Relaxed point defects in LiBeP (F-43m)

Each is one defect in a periodic cell, named by the atoms that it adds and removes. Nearby atoms may have rearranged, and its site needn't be the most stable one. Unless it was free, the lattice is the bulk crystal's, which may come from another functional.

One P vacancy (Be20Li20P19, charge +3), relaxed in r2SCAN:
59
Lattice="-2.6829 5.3658 8.0487 8.0487 5.3658 2.6829 -8.0487 5.3658 -2.6829" pbc="T T T"
Li -5.469 5.441 -0.052
Be -2.689 5.425 -0.062
Li -2.789 2.691 -0.01
Li -2.579 8.057 0.002
Li 0.106 0.083 0.05
Be -5.007 8.385 0.332
P -1.349 4.017 1.301
P -4.032 6.729 1.308
P 1.34 6.708 1.338
P 4.027 4.013 1.372
P -1.305 9.446 1.361
Li 0.048 2.611 2.576
Li -2.708 5.356 2.647
Be 0.001 5.364 2.631
Li 2.666 5.429 2.674
Be 5.375 5.427 2.745
Be -7.987 7.991 2.674
Li -5.375 8.014 2.747
Li 0.003 7.987 2.662
Be -2.676 8.063 2.709
Be 2.631 8.052 2.681
Be -5.339 10.72 2.675
Li -2.753 10.769 2.672
Be -0.336 10.398 3.043
P 1.363 3.971 3.984
P -1.352 6.685 3.984
P 3.987 6.732 4.03
P -9.354 9.403 4.018
P -4.025 9.392 4.021
P 1.304 9.399 4.029
P -1.311 12.054 4.015
Be -7.712 10.395 5.003
Be -2.664 5.371 5.33
Li 0.005 5.358 5.257
Li -2.678 8.014 5.292
Be 5.33 8.046 5.347
Be -5.373 8.062 5.337
Li -2.651 13.429 5.34
Be -0.063 7.99 5.373
Li 2.649 8.06 5.386
Be -2.711 10.72 5.371
Be 2.665 10.736 5.402
Li -5.299 10.768 5.37
Li -0.007 10.726 5.468
P -4.019 6.729 6.735
P 1.311 6.686 6.71
P -1.367 9.339 6.74
P -6.744 9.442 6.681
P 4.024 9.392 6.704
P -3.988 12.099 6.693
P 1.351 12.05 6.74
Be -3.047 8.388 7.709
Be -2.631 13.421 8.049
Li -0.054 7.969 8.148
Be 2.72 8.046 8.066
Be -0.002 10.729 8.1
Li 2.703 10.721 8.078
Li -2.669 10.797 8.05
Li -0.006 13.352 8.06

One Be vacancy (Be19Li20P20, charge -2), relaxed in r2SCAN:
59
Lattice="-2.6829 5.3658 8.0487 8.0487 5.3658 2.6829 -8.0487 5.3658 -2.6829" pbc="T T T"
P -6.871 6.542 -1.494
P -4.054 4.044 -1.317
Li -2.693 2.697 -0.004
Li 0.027 5.352 0.013
Li -5.369 5.651 -0.001
Li -2.999 8.034 -0.025
Be -0.05 8.013 0.026
Be -2.642 5.339 0.089
P -1.266 3.951 1.346
P -1.418 9.319 1.328
P 1.366 6.695 1.369
P -3.86 6.535 1.49
Li -5.347 8.064 2.362
Be -5.283 5.343 2.644
Be 5.327 5.39 2.6
Be -0.04 10.706 2.598
Li 0.308 2.674 2.7
Li 2.681 5.088 2.676
Be -2.693 7.976 2.697
Be -8.062 8.128 2.674
Li 0.006 8.063 2.679
Be 2.683 8.052 2.682
Li -2.714 10.717 2.659
Li -2.523 5.245 2.772
Be 0.037 5.393 2.763
P 3.998 6.695 3.99
P -9.429 9.348 4.028
P -4.072 9.396 4.007
P 1.372 9.407 3.993
P -1.33 12.071 3.972
P -1.337 6.759 4.06
P 1.189 4.2 4.184
Be 5.414 8.013 5.339
Be -5.392 8.09 5.317
Li 0.018 10.753 5.333
Be -2.684 5.368 5.365
Be 2.596 5.396 5.405
Li 2.679 8.039 5.353
Li -2.686 8.115 5.362
Be 0.027 8.091 5.414
Be -8.127 10.714 5.404
Be -2.682 10.734 5.364
Li -5.384 10.75 5.39
Li -2.681 13.354 5.361
Li -0.092 5.491 5.52
P 1.349 12.154 6.629
P -4.032 6.757 6.667
P 4.061 9.342 6.697
P -1.295 9.398 6.714
P -4.035 12.072 6.749
P 1.33 6.783 6.78
Li 2.773 10.854 7.884
Be -2.673 7.979 8.033
Be 0.087 10.767 8.007
Be 2.7 8.123 8.059
Li -0.003 13.408 8.054
Li -0.022 8.069 8.356
P 1.492 9.564 9.22
Li 5.207 10.617 10.639

One Be vacancy (Be19Li20P20, charge -1, atomic moments summing to 0.5 μB), relaxed in r2SCAN:
59
Lattice="-2.6829 5.3658 8.0487 8.0487 5.3658 2.6829 -8.0487 5.3658 -2.6829" pbc="T T T"
P -6.87 6.528 -1.497
P -4.049 4.04 -1.322
Li -2.69 2.698 -0.003
Li 0.022 5.352 0.009
Li -5.368 5.612 0.001
Li -3.013 8.027 -0.028
Be -0.049 8.015 0.022
Be -2.649 5.337 0.075
P -1.424 9.315 1.322
P -1.264 3.952 1.352
P 1.361 6.7 1.362
P -3.863 6.523 1.496
Li -5.341 8.068 2.373
Be -5.303 5.348 2.647
Be 5.332 5.383 2.614
Be -0.034 10.704 2.611
Li 0.303 2.67 2.701
Li 2.68 5.137 2.675
Be 0.036 5.383 2.731
Be -2.694 7.978 2.687
Be -8.056 8.118 2.672
Li 0.002 8.064 2.677
Be 2.682 8.055 2.683
Li -2.708 10.716 2.661
Li -2.519 5.238 2.782
P 4.003 6.7 3.996
P -9.428 9.354 4.03
P -4.071 9.395 4.008
P 1.365 9.403 3.997
P -1.329 12.073 3.976
P -1.334 6.752 4.061
P 1.185 4.221 4.193
Be 5.416 8.015 5.345
Be -5.389 8.09 5.318
Li 0.015 10.751 5.337
Be -2.681 5.369 5.366
Be 2.627 5.396 5.393
Li 2.678 8.041 5.356
Li -2.683 8.125 5.361
Be 0.025 8.088 5.406
Be -8.1 10.719 5.405
Li -5.379 10.75 5.388
Be -2.681 10.736 5.363
Li -2.684 13.344 5.362
Li -0.109 5.502 5.537
P 1.353 12.151 6.631
P -4.026 6.757 6.664
P 4.058 9.347 6.702
P -1.295 9.395 6.715
P 1.325 6.781 6.777
P -4.04 12.073 6.751
Li 2.786 10.867 7.88
Be -2.669 7.982 8.032
Be 0.066 10.766 8.009
Be 2.701 8.113 8.06
Li 0.001 13.408 8.053
Li -0.027 8.073 8.354
P 1.491 9.58 9.214
Li 5.193 10.606 10.631

One interstitial P atom (Be20Li20P21, charge +1), loosely relaxed in r2SCAN:
61
Lattice="-2.6829 5.3658 8.0487 8.0487 5.3658 2.6829 -8.0487 5.3658 -2.6829" pbc="T T T"
P -6.64 6.42 -1.325
Li -2.641 2.763 0.018
Be -0.061 3.47 0.024
Be -2.703 5.506 -0.021
Be 0.009 8.015 0.004
Be -5.374 8.082 0.014
Li -2.711 8.057 -0.02
Li -5.299 5.193 0.104
P -0.535 1.63 0.555
P 3.945 3.972 1.32
P -4.097 6.748 1.302
P -1.396 4.387 1.372
P 1.382 6.764 1.372
P -1.351 9.306 1.352
Li -0.016 2.798 2.62
Be -7.999 8.036 2.637
Li -2.634 10.757 2.641
Be 5.306 5.27 2.66
Li 2.687 5.371 2.671
Li -2.78 5.533 2.74
Be 0.003 5.492 2.718
Li 0.007 8.042 2.714
Be 2.708 8.027 2.693
Li -5.359 8.097 2.685
Be -2.677 8.068 2.696
Be 0.031 10.616 2.743
P -9.287 9.312 3.934
P 1.348 4.039 3.995
P 4.051 6.71 3.99
P -3.985 9.407 4.022
P -1.281 12.085 3.977
P -1.342 6.749 4.076
P 1.334 9.343 4.094
Be -2.608 5.282 5.305
Li 0.035 5.388 5.335
Be 2.701 5.377 5.348
Be -5.353 8.093 5.331
Be 5.397 8.089 5.326
Be -7.967 10.637 5.302
Li -5.334 10.744 5.344
Be -2.674 10.794 5.323
Li -2.657 13.397 5.314
Be 0.009 8.047 5.398
Li 2.713 8.004 5.373
Be 2.684 10.731 5.375
Li 0.048 10.796 5.365
Li -2.691 8.047 5.459
P -4.047 6.458 6.637
P 1.338 6.704 6.713
P -6.651 9.384 6.684
P 4.053 9.377 6.668
P -1.339 9.54 6.704
P -4.045 12.141 6.656
P 1.406 12.081 6.727
Li -2.636 15.704 7.919
Li -0.133 7.984 8.034
Be 2.664 8.035 8.034
Li 2.595 10.561 7.982
Li -2.658 11.017 8.017
Be 0.01 10.777 8.083
Li 0.036 13.401 8.051

One interstitial P atom (Be20Li20P21, charge +3), loosely relaxed in r2SCAN:
61
Lattice="-2.6829 5.3658 8.0487 8.0487 5.3658 2.6829 -8.0487 5.3658 -2.6829" pbc="T T T"
P -6.539 6.601 -1.152
Li -2.797 2.636 -0.158
Be -2.643 5.594 -0.077
Be -5.3 8.031 0.048
Li -2.7 8.128 0.004
P -1.416 4.057 1.24
Li -4.117 4.21 1.184
P -4.021 6.751 1.333
P -1.39 9.5 1.317
P 1.31 6.694 1.36
P 1.933 9.896 1.836
Li -0.032 2.71 2.584
Li 2.684 5.284 2.641
Be 5.342 5.404 2.63
Be -8.058 8.1 2.645
Li -5.394 8.094 2.636
Li -0.079 8.133 2.641
Be -0.241 10.857 2.647
Be -0.003 5.384 2.665
Be -5.346 5.53 2.737
Li -2.612 5.488 2.678
Be -2.727 8.094 2.658
Li -2.779 10.769 2.694
Be 2.376 7.669 2.955
P 1.308 4.026 3.971
P 3.971 6.746 4.004
P -1.341 6.774 4.005
P -4.114 9.45 4.016
P -9.401 9.465 3.989
P 1.46 9.467 3.989
P -1.384 12.131 3.997
Be -8.009 10.833 5.127
Be -5.369 8.043 5.244
Be -2.676 5.442 5.318
Li -0.017 5.371 5.271
Be 2.598 5.366 5.325
Li -2.724 8.114 5.256
Be -2.742 10.804 5.34
Li -0.034 10.782 5.33
Li -5.331 10.964 5.259
Li -2.687 13.506 5.331
Be -0.159 7.973 5.424
Be 5.365 8.085 5.36
Li 2.701 8.047 5.466
P -4.054 6.769 6.632
P 1.271 6.797 6.634
P 4.038 9.477 6.649
P -1.389 9.433 6.673
P -6.667 9.67 6.672
P 1.3 12.126 6.683
P -4.015 12.2 6.683
Be -2.979 8.317 7.745
Li -2.664 5.528 8.036
Li -2.712 10.833 8.015
Li 2.646 10.768 8.01
Be -2.688 13.535 8.029
Li -0.09 8.075 8.074
Be 2.67 8.153 8.054
Be -0.003 10.754 8.052
Li 0 13.47 8.085
P 1.338 9.413 9.35

One interstitial P atom (Be20Li20P21, charge -1), loosely relaxed in r2SCAN:
61
Lattice="-2.6829 5.3658 8.0487 8.0487 5.3658 2.6829 -8.0487 5.3658 -2.6829" pbc="T T T"
P -6.468 5.969 -0.673
Be -5.434 7.963 -0.07
Li -2.695 2.64 0.003
Be -2.638 5.396 0.011
Li -0.032 5.399 0.03
Li -2.733 8.045 0.032
Be -0.036 8.103 0.016
Li 0.108 0.261 0.177
Li -4.889 4.845 0.512
P 1.598 2.227 0.557
P -1.424 4.053 1.34
P -1.372 9.38 1.341
P 4.07 4.054 1.37
P -4.02 6.743 1.407
P 1.324 6.702 1.36
Li 0.083 2.5 2.406
Be 5.388 5.362 2.637
Be -8.108 8.064 2.647
Be -0.046 5.299 2.708
Li 2.643 5.284 2.693
Li -2.733 5.369 2.72
Be 2.668 7.922 2.672
Be -2.704 8.021 2.687
Li -0.048 8.011 2.677
Li -5.43 8.064 2.662
Be -5.378 10.714 2.683
Li -2.731 10.715 2.659
Be -0.154 10.562 2.825
P 1.253 3.957 3.975
P -1.348 6.655 4.048
P 4.001 6.673 3.997
P -4.048 9.375 4.002
P -1.417 12.122 3.98
P 1.257 9.275 4.139
P -9.462 9.426 4.083
Be -0.029 7.903 5.314
Li -2.685 8.05 5.317
Be 5.328 8.061 5.347
Be -2.7 10.793 5.311
Li -0.056 10.808 5.32
Li -0.005 5.301 5.405
Be -2.694 5.374 5.432
Be -5.359 8.035 5.387
Li 2.685 7.964 5.403
Li -5.347 10.705 5.389
Li -2.699 13.438 5.39
Be -8.05 10.724 5.501
Be 2.61 10.736 5.477
P -1.441 9.521 6.605
P 1.356 6.613 6.724
P -4.034 6.722 6.676
P -6.652 9.319 6.68
P 3.98 9.385 6.734
P -4.041 12.093 6.731
P 1.288 12.084 6.708
Li 0.665 8.741 7.328
Be -2.856 8.264 7.849
Li -0.043 13.451 8.045
Be 2.743 8.019 8.128
Be -0.07 10.835 8.076
Li 2.659 10.768 8.063

One interstitial P atom (Be20Li20P21, charge -3), relaxed in r2SCAN:
61
Lattice="-2.6829 5.3658 8.0487 8.0487 5.3658 2.6829 -8.0487 5.3658 -2.6829" pbc="T T T"
P -6.664 6.749 -1.595
P -4.023 4.025 -1.297
Li -2.65 2.697 0.025
Li -5.359 5.395 -0.015
Li -2.717 8.04 -0.043
Be -2.592 5.382 0.07
Be -5.476 7.946 0.097
P -1.295 4.023 1.331
P -6.704 6.704 1.337
P 1.304 6.717 1.315
P -1.349 9.359 1.299
P -3.779 6.672 1.388
Li 2.705 5.393 2.63
Be -5.465 5.471 2.569
Be -7.94 7.925 2.587
Li -2.728 10.639 2.615
Li -0.003 2.659 2.669
Li -2.642 5.273 2.743
Be 0.03 5.445 2.712
Be 5.381 5.353 2.652
Li 8.008 5.375 2.71
Li -5.367 8.022 2.692
Be -2.628 7.994 2.657
Li -0.05 8.031 2.662
Be 2.651 7.975 2.71
Be 0.093 10.844 2.791
P 1.346 4.259 4.013
P 4.049 6.702 3.987
P 1.342 9.152 4.025
P -9.428 9.426 4.031
P -4.075 9.386 4.025
P -1.586 12.037 3.977
P -1.367 6.698 4.055
Be 2.66 5.435 5.333
Be 0.029 7.968 5.34
Li -2.723 8.058 5.331
Be -2.776 10.748 5.295
Be -8.074 10.791 5.307
Be -2.695 5.351 5.392
Li -0.017 5.38 5.401
Li 2.722 8.021 5.384
Be 5.31 7.991 5.39
Li -5.397 10.715 5.398
Li -0.015 10.745 5.355
Li -2.645 13.41 5.404
Be -5.442 8.027 5.456
P -4.03 6.713 6.7
P 1.373 6.708 6.729
P -1.354 9.392 6.655
P 4.036 9.35 6.74
P -4.025 12.066 6.701
P 1.287 12.102 6.945
Be -2.617 8.036 7.954
Li 0.064 8.144 7.997
Li -2.656 10.722 8.009
Li 2.721 10.735 8.002
Be -2.709 13.429 8.036
Be 2.713 8.059 8.064
Be 0.022 10.783 8.101
Li -0.066 13.503 8.087
P 1.379 9.424 9.376

One interstitial P atom (Be20Li20P21, charge +2, atomic moments summing to 0.5 μB), loosely relaxed in r2SCAN:
61
Lattice="-2.6829 5.3658 8.0487 8.0487 5.3658 2.6829 -8.0487 5.3658 -2.6829" pbc="T T T"
P -6.636 6.732 -1.257
P -6.046 4.659 -0.85
Li -2.721 2.648 -0.106
Be -2.631 5.555 -0.075
Be -5.343 8.055 0.016
Li -2.721 8.109 0.001
Li -4.191 4.227 1.14
P -1.398 4.054 1.285
P -4.057 6.732 1.307
P 1.296 6.702 1.34
P -1.395 9.478 1.309
Li 2.669 5.319 2.638
Be 5.351 5.4 2.624
Li -5.388 8.086 2.637
Li -0.062 8.133 2.63
Li -0.049 2.731 2.659
Be -0.023 5.394 2.667
Be -5.407 5.504 2.728
Li -2.644 5.49 2.676
Be -8.063 8.105 2.652
Be -2.726 8.093 2.651
Li -2.772 10.779 2.665
Be -0.206 10.816 2.68
Be 2.428 7.762 2.854
P 1.317 4.047 3.986
P -1.352 6.781 3.997
P 3.964 6.759 3.995
P -4.078 9.437 3.996
P 1.362 9.447 4.045
P -9.405 9.451 3.953
P -1.394 12.117 3.998
Be -8.037 10.805 5.11
Be -2.686 5.436 5.311
Li -0.027 5.399 5.266
Be 2.616 5.372 5.332
Be -5.358 8.071 5.259
Li -2.716 8.113 5.304
Be -2.719 10.782 5.347
Li -5.309 10.915 5.265
Li -2.708 13.492 5.315
Be -0.092 8.042 5.383
Li 2.659 8.05 5.445
Be 5.351 8.094 5.356
Li -0.047 10.796 5.365
P -4.04 6.751 6.645
P 4.01 9.472 6.647
P 1.281 6.767 6.655
P -1.385 9.432 6.687
P -6.614 9.608 6.676
P 1.295 12.146 6.697
P -4.017 12.184 6.688
Be -2.807 8.154 7.911
Li -2.671 5.45 8.029
Li -0.031 8.104 8.034
Li -2.723 10.785 8.014
Be -0.017 10.767 8.042
Li 2.646 10.783 8.01
Be -2.694 13.508 8.017
Be 2.664 8.138 8.053
Li -0.017 13.507 8.108
P 1.336 9.431 9.353

One interstitial P atom (Be20Li20P21, charge +4, atomic moments summing to 0.5 μB), loosely relaxed in r2SCAN:
61
Lattice="-2.6829 5.3658 8.0487 8.0487 5.3658 2.6829 -8.0487 5.3658 -2.6829" pbc="T T T"
P -6.573 6.624 -1.161
P -5.961 4.707 -0.662
Li -2.809 2.619 -0.16
Be -2.593 5.633 -0.014
Li -2.695 8.137 -0.012
Be -5.287 8.098 0.07
P -1.424 4.068 1.235
Li -4.066 4.191 1.237
P 1.308 6.726 1.343
P -4.019 6.762 1.332
P -1.391 9.494 1.299
Li -0.056 2.743 2.612
Li 2.673 5.298 2.621
Be 5.332 5.398 2.633
Be -8.062 8.093 2.635
Li -5.413 8.104 2.621
Be -2.726 8.093 2.645
Li -0.082 8.146 2.647
Be -0.315 10.892 2.572
Be 0.008 5.407 2.66
Li -2.605 5.482 2.691
Li -2.799 10.749 2.683
Be -5.287 5.563 2.778
Be 2.383 7.653 2.934
P 1.306 4.036 3.963
P 3.974 6.722 4.003
P -1.338 6.771 4.007
P -9.394 9.447 3.99
P -4.123 9.443 4.01
P 1.487 9.473 3.974
P -1.402 12.123 3.987
Be -5.275 7.943 5.149
Be -8.046 10.801 5.093
Li -2.724 8.115 5.239
Li -0.022 5.348 5.261
Be -2.666 5.426 5.318
Be 2.591 5.36 5.318
Be -2.754 10.795 5.335
Li -0.041 10.767 5.31
Li -5.344 10.953 5.265
Li -2.687 13.501 5.328
Be 5.357 8.069 5.359
Be -0.27 7.881 5.533
Li 2.699 8.026 5.466
P -4.056 6.764 6.615
P 1.254 6.784 6.638
P 4.039 9.472 6.648
P -1.4 9.426 6.678
P -6.68 9.69 6.7
P 1.303 12.111 6.674
P -4.013 12.195 6.68
Be -3.028 8.36 7.703
Li -2.68 5.49 8.001
Li 2.647 10.744 8.017
Li -2.69 10.84 8.019
Be 0.001 10.752 8.049
Be -2.689 13.529 8.023
Li -0.069 8.086 8.086
Be 2.665 8.148 8.056
Li 0.017 13.471 8.086
P 1.334 9.414 9.35

One interstitial P atom (Be20Li20P21, charge -2, atomic moments summing to 0.5 μB), relaxed in r2SCAN:
61
Lattice="-2.6829 5.3658 8.0487 8.0487 5.3658 2.6829 -8.0487 5.3658 -2.6829" pbc="T T T"
P -6.672 6.741 -1.612
P -4.005 4.023 -1.307
Li -5.411 5.336 -0.073
Li -2.647 2.685 0.017
Be -2.655 5.358 0.027
Be -5.478 8.004 0.037
Li -2.718 8.03 -0.033
Li -0.036 10.714 -0.001
P -1.332 4.038 1.341
P -6.692 6.688 1.338
P 1.303 6.712 1.328
P -1.354 9.354 1.305
P -3.938 6.701 1.355
Li 0.058 2.717 2.619
Li 2.72 5.413 2.648
Be -7.941 7.989 2.644
Li -2.715 5.32 2.706
Be 5.383 5.346 2.669
Be 0.004 5.453 2.713
Be -2.69 8.037 2.674
Li -0.066 8.018 2.662
Be 2.668 7.968 2.723
Li -5.431 8.083 2.747
Li -2.652 10.689 2.651
Be 0.136 10.787 2.734
P 1.342 4.274 4.014
P -1.401 6.697 4.032
P 4.082 6.699 4.01
P 1.342 9.13 4.024
P -9.405 9.409 4.012
P -4.035 9.406 4.012
P -1.427 12.068 4.008
Be 2.683 5.444 5.331
Be 0.014 7.963 5.327
Li -2.726 8.05 5.338
Be -2.711 10.728 5.337
Be -8.059 10.788 5.285
Be 2.55 10.776 5.315
Be -2.698 5.346 5.374
Li -0.034 5.405 5.385
Li 2.738 8.007 5.384
Be 5.372 8.037 5.372
Li -5.379 10.71 5.374
Li 0.043 10.693 5.414
Li -2.651 13.401 5.392
Be -5.425 8.014 5.468
P -4.029 6.704 6.7
P 1.373 6.703 6.717
P -1.367 9.391 6.661
P 4.035 9.35 6.734
P -4.026 12.064 6.702
P 1.291 12.097 6.965
Be -2.632 8.022 7.941
Li 0.065 8.139 7.975
Li -2.673 10.716 8.032
Li 2.716 10.711 8.031
Be -2.701 13.417 8.037
Be 2.702 8.049 8.062
Be 0.005 10.783 8.123
Li -0.071 13.5 8.112
P 1.356 9.409 9.392

P in place of one Li atom (Be20Li19P21, charge +2), relaxed in r2SCAN:
60
Lattice="-2.6829 5.3658 8.0487 8.0487 5.3658 2.6829 -8.0487 5.3658 -2.6829" pbc="T T T"
P -6.75 6.647 -1.397
Li -2.685 2.669 -0.003
Be 0.004 2.797 0.002
Li -5.352 5.361 -0.002
Be -2.664 5.366 -0.009
Be 0.003 7.93 0.003
Li -2.659 8.049 -0.002
Be -5.269 8.139 0.091
P -1.341 4.021 1.329
P -4.019 6.72 1.341
P 1.333 6.705 1.342
P -1.293 9.444 1.301
P 4.013 4.016 1.352
Li -2.68 5.347 2.646
Be -7.959 7.957 2.593
Li -0.003 2.675 2.657
Be -0.01 5.36 2.666
Li 2.648 5.377 2.682
Be 5.244 5.365 2.702
Li -5.367 8.047 2.684
Be 2.676 8.049 2.681
Li -0.001 8.056 2.683
Be -5.364 10.731 2.686
Li -2.687 10.732 2.698
Be -2.769 7.952 2.78
Be 0.014 10.726 2.805
P 1.338 4.004 4.017
P -1.35 6.708 4.011
P 4.012 6.699 4.025
P -4.027 9.377 4.029
P 1.344 9.394 4.034
P -1.335 12.073 4.037
P -9.433 9.445 4.064
Be -2.702 5.366 5.241
Li 0.001 5.37 5.349
Be -5.449 8.134 5.282
Li -2.678 8.045 5.388
Be -0.001 8.046 5.376
Li 2.682 8.047 5.364
Be 5.371 8.043 5.357
Be -7.922 10.731 5.352
Li -5.333 10.745 5.368
Be -2.669 10.727 5.385
Li 0 10.717 5.397
Be 2.684 10.729 5.367
Li -2.681 13.423 5.362
P -3.985 6.647 6.749
P 1.355 6.7 6.706
P -6.69 9.385 6.699
P -1.337 9.387 6.718
P 4.026 9.394 6.694
P -4.012 12.073 6.705
P 1.336 12.088 6.708
P -2.684 5.364 8.04
Li 0.002 8.036 8.049
Li -2.682 10.729 8.047
Li 2.665 10.722 8.044
Be 2.695 8.049 8.055
Be -0.014 10.733 8.063
Li -0.021 13.417 8.053

P in place of one Li atom (Be20Li19P21, charge +4), relaxed in r2SCAN:
60
Lattice="-2.6829 5.3658 8.0487 8.0487 5.3658 2.6829 -8.0487 5.3658 -2.6829" pbc="T T T"
P -6.816 6.581 -1.454
Li -2.697 2.665 -0.034
Be 0.001 2.835 0.005
Li -5.357 5.372 -0.007
Be -2.632 5.373 -0.035
Be -0.003 7.893 0.002
Li -2.605 8.051 -0.018
P 0 10.729 0.002
Be -5.083 8.322 0.261
P -1.228 9.511 1.232
P -1.352 4.018 1.303
P -4 6.733 1.338
P 1.306 6.709 1.349
P 4.013 4.037 1.372
Be -7.777 7.762 2.396
Li -0.013 2.679 2.604
Li -2.682 5.301 2.628
Be -0.037 5.356 2.635
Li 2.626 5.426 2.682
Be 5.205 5.371 2.719
Li -5.361 8.047 2.683
Li -0.029 8.063 2.695
Be 2.653 8.051 2.683
Li -2.676 10.72 2.689
Be 0.037 10.721 2.847
Be -2.937 7.775 2.965
P 1.342 3.994 4.004
P -1.372 6.69 4.014
P 4.013 6.704 4.03
P -4.021 9.362 4.047
P 1.35 9.388 4.036
P -1.308 12.053 4.034
P -9.508 9.522 4.134
Be -5.651 8.326 5.103
Be -2.715 5.354 5.207
Be 5.367 8.042 5.336
Be -7.887 10.741 5.333
Li -0.005 5.358 5.357
Be 2.685 5.384 5.367
Li -2.673 8.038 5.446
Be 0.002 8.042 5.398
Li 2.684 8.046 5.364
Be -2.645 10.72 5.417
Li 0 10.663 5.42
Be 2.687 10.709 5.366
Li -5.313 10.794 5.365
Li -2.648 13.429 5.353
P 1.354 6.706 6.7
P -6.699 9.405 6.674
P -1.331 9.381 6.743
P 4.021 9.388 6.694
P -3.986 12.076 6.695
P 1.324 12.097 6.708
P -3.915 6.572 6.825
Be 2.716 8.05 8.048
Li -2.683 10.729 8.046
Li 0.012 8.029 8.078
Be -0.047 10.736 8.088
Li 2.677 10.734 8.053
Li -0.081 13.418 8.054

P in place of one Li atom (Be20Li19P21, charge -2), loosely relaxed in r2SCAN:
60
Lattice="-2.6829 5.3658 8.0487 8.0487 5.3658 2.6829 -8.0487 5.3658 -2.6829" pbc="T T T"
P -6.675 6.748 -1.436
Li -5.43 5.413 -0.057
Be -5.357 8.056 -0.114
Li -2.671 2.73 -0.044
Be -2.706 5.427 -0.022
Be -0.012 8.165 0.063
Li -2.574 8.3 0.171
P -1.015 10.185 0.531
P -1.338 4.032 1.311
P -4.062 6.703 1.306
P 1.405 6.686 1.263
P -1.138 8.627 2.059
Li -2.578 10.531 2.386
Be 5.279 5.575 2.455
Be -0.052 10.67 2.517
Li 0.007 2.617 2.625
Be -0.019 5.268 2.627
Be -5.364 5.35 2.647
Li 2.698 5.362 2.628
Li -5.413 8.063 2.616
Be 2.759 8.106 2.64
Li -2.704 5.345 2.652
Be -8.051 8.088 2.654
Be -2.87 7.875 2.822
Li 0.51 7.531 3.171
P 1.336 4.026 3.944
P -1.411 12.043 3.921
P 3.995 6.749 3.976
P -9.353 9.391 4.007
P 1.373 9.449 4.027
P -4.105 9.455 3.968
P -1.414 6.617 4.109
Be 2.666 5.41 5.308
Be -5.363 8.115 5.309
Li -2.708 8.144 5.3
Li 2.684 8.087 5.348
Be -8.104 10.765 5.325
Be -2.722 10.778 5.292
Li -0.035 10.78 5.278
Li 0.019 5.33 5.356
Be 5.348 8.029 5.352
Be -0.049 8.092 5.416
Li -5.406 10.79 5.355
Li -2.64 13.416 5.379
Be -2.641 5.344 5.455
P -4.04 6.825 6.595
P 1.333 12.085 6.648
P 1.325 6.746 6.663
P -6.718 9.434 6.689
P -1.361 9.439 6.654
P 4.043 9.378 6.709
P -4.077 12.14 6.715
Be -2.676 8.025 7.985
Li -0.002 8.104 7.998
Be 2.7 8.089 8.049
Li -2.71 10.784 8.003
Be 0.024 10.753 8.02
Li 2.722 10.781 7.972
Li 0.016 13.443 8.006
P 1.36 9.425 9.317

P in place of one Li atom (Be20Li19P21, charge -4), loosely relaxed in r2SCAN:
60
Lattice="-2.6829 5.3658 8.0487 8.0487 5.3658 2.6829 -8.0487 5.3658 -2.6829" pbc="T T T"
P -6.271 7.016 -1.444
Li -5.416 5.446 -0.067
Li -2.715 7.99 -0.074
Be -5.198 8.119 -0.063
Li -2.681 2.825 0.079
Be -2.628 5.378 0.052
Be 0.031 7.858 0.09
Be -0.047 2.486 0.181
P 1.454 6.576 1.265
P -1.321 4.056 1.441
P -3.986 6.602 1.38
P -1.315 8.711 1.489
Be -0.047 10.104 2.353
Li -2.503 10.685 2.398
Be 5.417 5.736 2.458
Li -0.016 2.27 2.597
Li -5.327 8.044 2.586
Be 2.738 8.026 2.59
Be 0.001 5.285 2.747
Li 2.725 5.281 2.666
Be -8.18 8.074 2.679
Li 0.193 7.717 2.778
Be -2.613 7.758 2.751
Li -2.678 5.297 2.941
P 7.285 5.927 3.522
P 3.984 6.744 3.936
P -3.985 9.443 3.891
P 1.322 9.38 3.876
P 1.31 3.993 4
P -1.242 6.636 4.129
P -1.591 12.257 4.132
P -9.44 9.414 4.289
Be -5.38 8.187 5.142
Li -0.034 10.847 5.073
Li 2.536 7.963 5.195
Be 2.629 10.672 5.243
Be 2.7 5.365 5.304
Be -0.035 8.033 5.289
Li -2.621 8.079 5.302
Li -5.306 10.718 5.33
Be -2.678 10.798 5.311
Be 5.246 8.064 5.386
Be -8.003 10.828 5.437
Li -2.806 13.777 5.441
Li -0.082 5.253 5.485
P -4.241 7.081 6.494
P 3.798 9.272 6.524
P -1.238 9.477 6.54
P 1.286 12.113 6.579
P 1.379 6.654 6.663
P -6.689 9.437 6.684
P -3.99 12.026 6.687
Be -2.826 5.589 6.989
Li 0.209 8.278 7.846
Li 2.849 10.842 7.885
Be 2.7 8.027 7.964
Li -2.654 10.581 8.006
Be 0.094 10.762 7.955
Li 0.047 13.408 8.066
P 1.522 9.513 9.34
